Relaxed structures: SnTi2Se6

In SnTi2Se6, every Se atom was replaced by S or Te. Each began in the structure of SnTi2Se6, and the atoms and the lattice relaxed within its symmetry.

SnTi2Se6 (C2/m), relaxed in r2SCAN+rVV10 (our DFT code):
{"group": "C2/m", "cell": {"a": 12.624, "b": 3.656, "c": 10.536, "beta": 116.33}, "sites": [["Se", "4i", 0.004, 0, 0.2636], ["Se", "4i", 0.1703, 0.5, 0.0983], ["Se", "4i", 0.1782, 0.5, 0.5912], ["Sn", "2a", 0, 0, 0], ["Ti", "4i", 0.1611, 0.5, 0.3477]]}

SnTi2S6 (C2/m), relaxed in rVV10 (our DFT code):
{"group": "C2/m", "cell": {"a": 11.961, "b": 3.55, "c": 10.115, "beta": 114.92}, "sites": [["S", "4i", 0.0036, 0, 0.2674], ["S", "4i", 0.169, 0.5, 0.0995], ["S", "4i", 0.1826, 0.5, 0.5936], ["Sn", "2a", 0, 0, 0], ["Ti", "4i", 0.1564, 0.5, 0.3502]]}

SnTi2S6 (C2/m), relaxed in LDA (SIESTA):
{"group": "C2/m", "cell": {"a": 11.494, "b": 3.451, "c": 9.718, "beta": 114.1}, "sites": [["S", "4i", 0.0003, 0, 0.2704], ["S", "4i", 0.1749, 0.5, 0.0998], ["S", "4i", 0.1799, 0.5, 0.5975], ["Sn", "2a", 0, 0, 0], ["Ti", "4i", 0.1582, 0.5, 0.3501]]}

SnTi2Te6 (C2/m), relaxed in rVV10 (our DFT code):
{"group": "C2/m", "cell": {"a": 13.498, "b": 3.911, "c": 11.667, "beta": 115.96}, "sites": [["Sn", "2a", 0, 0, 0], ["Te", "4i", 0.0097, 0, 0.2684], ["Te", "4i", 0.159, 0.5, 0.5779], ["Te", "4i", 0.1914, 0.5, 0.1152], ["Ti", "4i", 0.1741, 0.5, 0.3454]]}

SnTi2Te6 (C2/m), relaxed in LDA (SIESTA):
{"group": "C2/m", "cell": {"a": 12.951, "b": 3.776, "c": 11.169, "beta": 115.2}, "sites": [["Sn", "2a", 0, 0, 0], ["Te", "4i", 0.0079, 0, 0.2694], ["Te", "4i", 0.154, 0.5, 0.5806], ["Te", "4i", 0.1951, 0.5, 0.113], ["Ti", "4i", 0.177, 0.5, 0.3487]]}

SnTi2S6 (C2/m), held on the lattice of SnTi2Se6, relaxed in r2SCAN+rVV10 (our DFT code):
{"group": "C2/m", "cell": {"a": 12.626, "b": 3.656, "c": 10.534, "beta": 116.32}, "sites": [["S", "4i", 0.0158, 0, 0.2627], ["S", "4i", 0.1569, 0.5, 0.0998], ["S", "4i", 0.1893, 0.5, 0.5868], ["Sn", "2a", 0, 0, 0], ["Ti", "4i", 0.1582, 0.5, 0.3497]]}

SnTi2S6 (C2/m), held on the lattice of SnTi2Se6, relaxed in rVV10 (our DFT code):
{"group": "C2/m", "cell": {"a": 12.566, "b": 3.702, "c": 10.658, "beta": 115.54}, "sites": [["S", "4i", 0.0139, 0, 0.267], ["S", "4i", 0.1595, 0.5, 0.1033], ["S", "4i", 0.1892, 0.5, 0.5882], ["Sn", "2a", 0, 0, 0], ["Ti", "4i", 0.1552, 0.5, 0.353]]}

SnTi2S6 (C2/m), held on the lattice of SnTi2Se6, relaxed in LDA (SIESTA):
{"group": "C2/m", "cell": {"a": 11.981, "b": 3.559, "c": 10.406, "beta": 115.41}, "sites": [["S", "4i", 0.0073, 0, 0.264], ["S", "4i", 0.1672, 0.5, 0.1092], ["S", "4i", 0.1853, 0.5, 0.5889], ["Sn", "2a", 0, 0, 0], ["Ti", "4i", 0.1562, 0.5, 0.3526]]}
